Relaxed surfaces of HfSn2O6 (Pmmm)

Miller indices refer to the conventional cell with roughly a = 6.8 Å, b = 3.2 Å, c = 20.3 Å. A slab's termination, or an adsorbate's site, needn't be the most stable one. Unless it was free, the lattice is the bulk crystal's, which may come from another functional.

A (001) slab (4 Hf, 24 O and 8 Sn atoms), relaxed in r2SCAN with the first 22 atoms held:
36
Lattice="3.2046 0 0 0 6.7746 0 0 0 34.5894" pbc="T T F"
Sn 0 0 12.182
O 1.602 1.316 12.18
Sn 1.602 3.387 12.165
O 1.602 5.458 12.18
O 0 3.387 13.481
O 0 0 14.246
Hf 1.602 0 15.578
O 1.602 2.071 15.573
Hf 0 3.387 15.571
O 1.602 4.704 15.573
O 0 0 16.912
O 0 3.387 17.659
Sn 0 0 18.976
O 1.602 1.318 18.976
Sn 1.602 3.387 18.976
O 1.602 5.456 18.976
O 0 3.387 20.293
O 0 0 21.04
Hf 1.602 0 22.374
O 1.602 2.071 22.379
Hf 0 3.387 22.381
O 1.602 4.704 22.379
O 0 0 7.501
O 1.602 2.134 8.635
O 1.602 4.641 8.635
Sn 1.602 0 8.669
Sn 0 3.387 8.863
O 0 0 10.12
O 0 3.387 10.858
O 0 0 23.708
O 0 3.387 24.464
Sn 0 0 25.703
O 1.602 1.254 25.936
Sn 1.602 3.387 25.936
O 1.602 5.521 25.936
O 0 3.387 27.105

A (113) slab (16 Hf, 96 O and 32 Sn atoms), relaxed in r2SCAN:
144
Lattice="7.4943 0 0 -3.3835 22.1134 0 0 0 24.6468" pbc="T T F"
O 3.262 1.504 7.531
O 0.199 5.084 7.496
O 4.625 8.96 7.514
O -0.273 10.307 7.501
O 1.566 12.611 7.545
O 4.157 13.978 7.525
O 2.941 19.79 7.537
O 5.801 2.868 7.571
O 2.667 6.725 7.568
O -1.488 16.224 7.563
O 1.063 17.563 7.584
O -2.083 21.408 7.601
Hf 5.965 4.687 8.326
Hf 1.995 5.065 8.314
Sn 1.553 1.08 8.418
Sn 5.042 1.264 8.417
Sn 2.921 8.513 8.39
Sn -1.078 8.741 8.393
Sn -0.134 12.085 8.4
Sn 3.367 12.412 8.412
Sn 4.298 15.754 8.436
Sn 0.305 15.961 8.421
Hf 1.214 19.375 8.361
Hf -2.758 19.751 8.357
O 3.923 4.47 9.03
O 5.821 6.803 9.042
O 6.992 0.802 9.106
O 1.362 3.022 9.078
O 0.885 8.247 9.075
O 2.741 10.484 9.079
O 5.324 11.854 9.082
O -0.322 14.069 9.112
O 2.256 15.475 9.12
O 4.102 17.713 9.113
O -0.827 19.155 9.065
O 1.055 21.467 9.09
O 6.305 4.075 10.178
O 1.391 5.5 10.161
O 1.557 18.763 10.212
O 4.136 20.204 10.205
O 1.876 0.365 10.292
O 4.428 1.771 10.286
O 3.252 7.781 10.252
O 5.814 9.186 10.271
O 0.187 11.418 10.283
O 2.761 12.834 10.301
O 4.62 15.064 10.316
O -0.307 16.462 10.297
Hf 0.714 3.614 10.942
Hf 4.338 3.752 10.921
Sn 1.333 7.429 10.94
Sn 5.149 7.358 10.948
Sn 7.45 0.029 10.981
Sn 2.08 11.022 11.004
Sn 5.76 11.098 10.994
Sn -0.982 14.659 11.028
Sn 2.7 14.752 11.032
Hf 3.467 18.323 10.976
Hf -0.406 18.445 10.958
Sn 0.388 22.057 10.989
O -0.047 1.914 11.802
O 2.542 3.323 11.806
O 4.389 5.633 11.761
O -0.497 6.986 11.75
O 1.331 9.29 11.791
O 3.926 10.666 11.8
O -1.745 12.949 11.83
O 2.701 16.628 11.839
O -2.201 18.006 11.835
O -0.37 20.33 11.798
O 2.238 21.715 11.808
O 0.864 14.339 11.855
O 3.111 0.645 12.849
O 4.942 2.969 12.812
O 0.039 4.347 12.808
O 1.877 6.636 12.791
O 4.486 8.026 12.817
O -1.185 10.309 12.847
O 0.198 17.652 12.841
O 2.788 19.061 12.845
O -2.881 21.374 12.839
O 1.41 11.685 12.856
O 3.238 13.989 12.896
O -1.649 15.342 12.886
Sn 0.04 6.223 13.614
Sn 3.722 6.315 13.619
Sn 0.661 9.953 13.643
Hf 3.147 2.53 13.689
Hf 6.768 2.652 13.671
Sn 4.474 9.877 13.652
Sn 1.407 13.546 13.707
Sn 5.086 13.617 13.698
Hf -1.598 17.223 13.726
Hf 2.027 17.361 13.705
Sn 2.785 20.946 13.666
Sn -1.031 21.032 13.658
O 5.614 5.911 14.331
O -0.021 8.141 14.346
O 6.099 0.771 14.442
O 1.184 2.212 14.435
O 3.048 4.513 14.35
O 2.554 9.557 14.364
O 4.421 11.789 14.376
O -0.512 13.194 14.395
O -1.687 19.204 14.361
O 0.864 20.61 14.355
O 1.35 15.475 14.486
O 3.93 16.9 14.469
O 6.133 3.262 15.534
O 0.485 5.5 15.527
O 3.063 6.906 15.535
O 3.243 20.173 15.541
O 3.568 1.82 15.581
O 4.911 9.121 15.565
O -0.001 10.491 15.568
O 1.856 12.728 15.572
O 4.414 14.172 15.605
O -1.183 16.505 15.617
O 1.378 17.953 15.569
O -1.698 21.622 15.557
Sn 2.435 5.014 16.226
Sn 5.937 5.221 16.211
Sn -0.626 8.563 16.235
Sn 2.875 8.89 16.247
Sn -2.302 19.711 16.229
Sn 1.188 19.895 16.228
Hf 5.499 1.224 16.29
Hf 1.526 1.6 16.286
Sn 3.819 12.233 16.254
Sn -0.181 12.462 16.257
Hf 0.746 15.91 16.333
Hf 4.27 16.288 16.321
O 1.44 21.681 17.045
O 7.294 1.185 17.11
O 1.678 3.412 17.063
O 4.228 4.751 17.084
O 6.077 6.997 17.122
O 1.175 8.364 17.102
O 3.014 10.668 17.146
O 5.61 12.015 17.133
O 0.074 14.25 17.078
O 4.434 18.107 17.076
O -0.522 19.471 17.116
O 2.541 15.891 17.151

A (001) slab (4 Hf, 24 O and 8 Sn atoms), relaxed in r2SCAN with the first 22 atoms held:
36
Lattice="3.2046 0 0 0 6.7746 0 0 0 34.569" pbc="T T F"
Sn 1.602 0 12.172
O 1.602 2.072 12.172
Sn 0 3.387 12.172
O 1.602 4.703 12.172
O 0 0 13.481
O 0 3.387 14.225
Sn 0 0 15.545
O 1.602 1.316 15.543
Sn 1.602 3.387 15.528
O 1.602 5.458 15.543
O 0 3.387 16.843
O 0 0 17.609
Hf 1.602 0 18.941
O 1.602 2.071 18.935
Hf 0 3.387 18.933
O 1.602 4.704 18.935
O 0 0 20.275
O 0 3.387 21.022
Sn 0 0 22.339
O 1.602 1.318 22.339
Sn 1.602 3.387 22.339
O 1.602 5.456 22.339
O 0 3.387 7.492
O 1.602 1.253 8.639
O 1.602 5.521 8.639
Sn 1.602 3.387 8.661
Sn 0 0 8.871
O 0 3.387 10.11
O 0 0 10.866
O 0 3.387 23.677
O 0 0 24.371
Hf 0 3.387 25.641
Hf 1.602 0 25.886
O 1.602 2.13 25.895
O 1.602 4.645 25.895
O 0 0 27.021

A (100) slab (8 Hf, 48 O and 16 Sn atoms), relaxed in r2SCAN with the first 30 atoms held:
72
Lattice="3.2046 0 0 0 20.3342 0 0 0 27.7963" pbc="T T F"
Sn 0 0 12.204
O 0 2.064 12.204
Hf 1.602 3.398 12.204
O 0 4.73 12.204
Sn 0 6.794 12.204
O 0 8.858 12.204
Sn 1.602 10.167 12.204
O 0 11.476 12.204
Sn 0 13.54 12.204
O 0 15.604 12.204
Hf 1.602 16.936 12.204
O 0 18.27 12.204
O 1.602 0 13.522
O 1.602 6.796 13.52
O 1.602 13.538 13.52
O 1.602 3.403 14.275
O 1.602 10.167 14.275
O 1.602 16.931 14.275
Sn 1.602 0 15.591
O 0 1.317 15.591
Hf 0 3.405 15.591
O 0 5.495 15.591
Sn 1.602 6.811 15.591
O 0 8.113 15.591
Sn 0 10.167 15.591
O 0 12.221 15.591
Sn 1.602 13.524 15.591
O 0 14.839 15.591
Hf 0 16.929 15.591
O 0 19.017 15.591
O 1.602 3.395 7.504
O 1.602 10.167 7.518
O 1.602 16.94 7.504
O 0 1.254 8.638
Hf 0 3.401 8.64
O 0 5.543 8.636
O 0 14.791 8.636
Hf 0 16.933 8.64
O 0 19.08 8.638
O 0 8.045 8.662
Sn 0 10.167 8.69
O 0 12.289 8.662
Sn 1.602 0 8.894
Sn 1.602 6.8 8.898
Sn 1.602 13.534 8.898
O 1.602 3.398 10.147
O 1.602 10.167 10.137
O 1.602 16.937 10.147
O 1.602 0 10.882
O 1.602 6.794 10.887
O 1.602 13.54 10.887
O 1.602 3.407 16.941
O 1.602 10.167 16.888
O 1.602 16.928 16.941
O 1.602 0 17.645
O 1.602 6.772 17.647
O 1.602 13.562 17.647
Hf 1.602 3.391 18.903
Sn 1.602 10.167 18.888
Hf 1.602 16.943 18.903
Sn 0 0 19.123
O 0 2.128 19.119
O 0 4.658 19.148
Sn 0 6.78 19.116
O 0 8.915 19.102
O 0 11.419 19.102
Sn 0 13.554 19.116
O 0 15.676 19.148
O 0 18.206 19.119
O 1.602 0 20.287
O 1.602 6.826 20.28
O 1.602 13.508 20.28

A (103) slab (12 Hf, 72 O and 24 Sn atoms), relaxed in r2SCAN with the first 48 atoms held:
108
Lattice="3.2046 0 0 0 28.7496 0 0 0 28.8708" pbc="T T F"
O 1.602 0.932 11.776
O 1.602 5.732 11.765
O 1.602 10.526 11.762
O 1.602 15.305 11.774
O 1.602 20.084 11.788
O 1.602 24.878 11.785
O 0 3.326 12.309
O 0 8.135 12.292
O 0 12.922 12.296
O 0 17.695 12.314
O 0 22.468 12.333
O 0 27.29 12.303
Sn 1.602 2.395 13.24
Hf 1.602 7.192 13.233
Sn 1.602 12.001 13.217
Sn 1.602 16.769 13.24
Hf 1.602 26.346 13.246
Sn 1.602 21.538 13.263
O 0 11.071 14.146
O 0 1.463 14.171
O 0 6.249 14.177
O 0 15.844 14.165
O 0 20.616 14.184
O 0 25.404 14.188
O 1.602 3.857 14.703
O 1.602 8.66 14.694
O 1.602 13.455 14.692
O 1.602 18.234 14.705
O 1.602 23.012 14.717
O 1.602 27.807 14.715
Sn 0 4.789 15.636
Hf 0 9.592 15.624
Sn 0 14.383 15.624
Sn 0 19.164 15.636
Sn 0 23.944 15.647
Hf 0 28.736 15.647
O 1.602 0.918 16.577
O 1.602 5.721 16.568
O 1.602 10.521 16.556
O 1.602 15.316 16.554
O 1.602 20.094 16.566
O 1.602 24.873 16.579
O 0 3.329 17.094
O 0 8.115 17.1
O 0 12.924 17.083
O 0 17.711 17.087
O 0 22.484 17.106
O 0 27.257 17.125
O 0 3.02 7.435
O 0 7.907 7.378
O 0 12.653 7.413
O 0 17.449 7.432
O 0 27.052 7.402
O 0 22.182 7.451
Hf 1.602 2.463 8.44
Sn 1.602 7.308 8.412
Sn 1.602 26.446 8.435
Sn 1.602 12.061 8.45
Sn 1.602 16.839 8.464
Hf 1.602 21.62 8.454
O 0 1.299 9.312
O 0 6.184 9.295
O 0 10.943 9.309
O 0 15.708 9.3
O 0 20.451 9.319
O 0 25.31 9.302
O 1.602 3.839 9.889
O 1.602 8.632 9.941
O 1.602 22.98 9.916
O 1.602 13.409 9.959
O 1.602 18.149 9.997
O 1.602 27.744 9.977
Sn 0 -0.001 10.846
Hf 0 4.811 10.834
Sn 0 9.602 10.842
Sn 0 14.386 10.847
Sn 0 19.155 10.854
Hf 0 23.959 10.855
Sn 1.602 7.186 18.01
Sn 1.602 16.788 17.987
Sn 1.602 21.553 18.018
Sn 1.602 26.321 18.045
Hf 1.602 2.408 18.065
Hf 1.602 12.009 18.053
O 0 1.397 18.944
O 0 6.213 18.941
O 0 10.993 18.932
O 0 15.815 18.915
O 0 20.575 18.908
O 0 25.345 18.94
O 1.602 8.515 19.549
O 1.602 18.106 19.535
O 1.602 3.72 19.613
O 1.602 13.321 19.599
O 1.602 22.875 19.567
O 1.602 27.663 19.579
Sn 0 0.031 20.435
Sn 0 9.627 20.419
Hf 0 14.525 20.438
Sn 0 19.218 20.406
Sn 0 23.985 20.436
Hf 0 4.916 20.459
O 1.602 5.526 21.436
O 1.602 15.136 21.412
O 1.602 19.798 21.447
O 1.602 0.622 21.478
O 1.602 10.207 21.464
O 1.602 24.567 21.479

A (101) slab (16 Hf, 96 O and 32 Sn atoms), relaxed in r2SCAN:
144
Lattice="6.4091 0 0 0 21.433 0 0 0 27.8546" pbc="T T F"
O 3.205 19.045 7.828
O 3.205 8.478 7.855
O 0 8.691 8.01
O 0 19.351 7.989
O 1.595 3.828 8.311
O 4.814 3.828 8.311
O 1.604 14.41 8.402
O 4.805 14.41 8.402
Sn 0 10.585 8.59
O 0 16.892 8.633
Sn 0 21.209 8.587
O 0 6.299 8.736
Sn 1.659 7.506 8.7
Sn 4.75 7.506 8.7
Hf 1.667 18.125 8.678
Hf 4.742 18.125 8.678
O 1.721 0.557 8.788
O 4.688 0.557 8.788
O 1.77 11.193 8.831
O 4.639 11.193 8.831
O 3.205 6.202 8.971
O 3.205 16.829 8.951
Hf 0 4.185 9.394
Hf 3.205 4.159 9.375
Sn 3.205 14.846 9.487
Sn 0 14.899 9.454
O 0 2.336 10.382
O 0 12.986 10.399
O 3.205 2.412 10.477
O 1.613 18.877 10.495
O 4.796 18.877 10.495
O 1.603 8.189 10.586
O 4.807 8.189 10.586
O 3.205 13.1 10.569
Sn 1.65 1.147 10.737
Sn 4.759 1.147 10.737
O 1.575 4.79 10.79
O 4.835 4.79 10.79
Sn 1.652 11.846 10.774
Sn 4.757 11.846 10.774
O 1.57 15.491 10.801
O 4.839 15.491 10.801
O 0 21.165 10.835
O 0 10.431 10.887
O 3.205 21.287 11.206
O 3.205 10.551 11.253
Sn 0 8.581 11.9
Sn 3.205 8.626 11.907
Hf 0 19.26 11.894
Hf 3.205 19.337 11.888
O 3.205 17.33 12.446
O 0 6.639 12.479
O 3.205 6.655 12.465
O 0 17.32 12.455
O 1.568 1.655 12.714
O 4.841 1.655 12.714
Hf 1.606 5.304 12.685
Hf 4.803 5.304 12.685
O 1.564 12.358 12.738
O 4.845 12.358 12.738
Sn 1.609 16.006 12.741
Sn 4.8 16.006 12.741
O 1.578 19.754 13.035
O 4.831 19.754 13.035
O 1.582 9.054 13.098
O 4.828 9.054 13.098
O 0 4.086 13.231
O 3.205 4.063 13.191
O 0 14.804 13.24
O 3.205 14.776 13.199
Sn 3.205 2.12 13.897
Sn 3.205 12.833 13.892
Sn 0 2.162 13.957
Sn 0 12.883 13.963
O 3.205 0.196 14.623
O 3.205 10.912 14.615
O 0 0.22 14.664
O 0 10.94 14.656
O 1.626 5.962 14.82
O 4.783 5.962 14.82
O 1.623 16.661 14.757
O 4.786 16.661 14.757
O 1.636 2.628 15.141
O 4.773 2.628 15.141
Sn 1.595 9.71 15.114
Sn 4.814 9.71 15.114
O 1.641 13.358 15.117
O 4.769 13.358 15.117
Hf 1.598 20.412 15.169
Hf 4.811 20.412 15.169
O 0 8.386 15.408
O 3.205 8.396 15.399
O 0 19.061 15.389
O 3.205 19.077 15.376
Sn 0 17.09 15.947
Hf 0 6.379 15.967
Hf 3.205 6.455 15.961
Sn 3.205 17.135 15.955
O 0 4.428 16.649
O 0 15.164 16.602
O 3.205 4.551 17.019
O 3.205 15.285 16.967
Sn 1.554 3.135 17.118
Sn 4.855 3.135 17.118
O 1.634 10.224 17.054
O 4.775 10.224 17.054
Sn 1.552 13.87 17.081
Sn 4.857 13.87 17.081
O 1.63 20.925 17.064
O 4.779 20.925 17.064
O 0 12.616 17.286
O 1.602 17.527 17.269
O 4.807 17.527 17.269
O 0 1.87 17.378
O 1.592 6.839 17.359
O 4.817 6.839 17.359
O 3.205 1.947 17.473
O 3.205 12.73 17.455
Sn 3.205 10.816 18.4
Sn 0 10.87 18.368
Hf 0 0.124 18.479
Hf 3.205 0.098 18.46
O 0 8.886 18.903
O 0 19.514 18.883
O 1.434 14.523 19.024
O 4.975 14.523 19.024
O 1.483 3.726 19.066
O 4.926 3.726 19.066
O 3.205 19.417 19.118
Hf 1.538 7.591 19.177
Hf 4.871 7.591 19.177
O 3.205 8.824 19.222
Sn 1.545 18.21 19.155
Sn 4.864 18.21 19.155
Sn 3.205 4.507 19.267
Sn 3.205 15.131 19.265
O 1.61 0.454 19.543
O 4.8 0.454 19.543
O 1.6 11.306 19.452
O 4.809 11.306 19.452
O 3.205 17.025 19.845
O 3.205 6.364 19.866
O 0 6.671 20.026
O 0 17.237 20
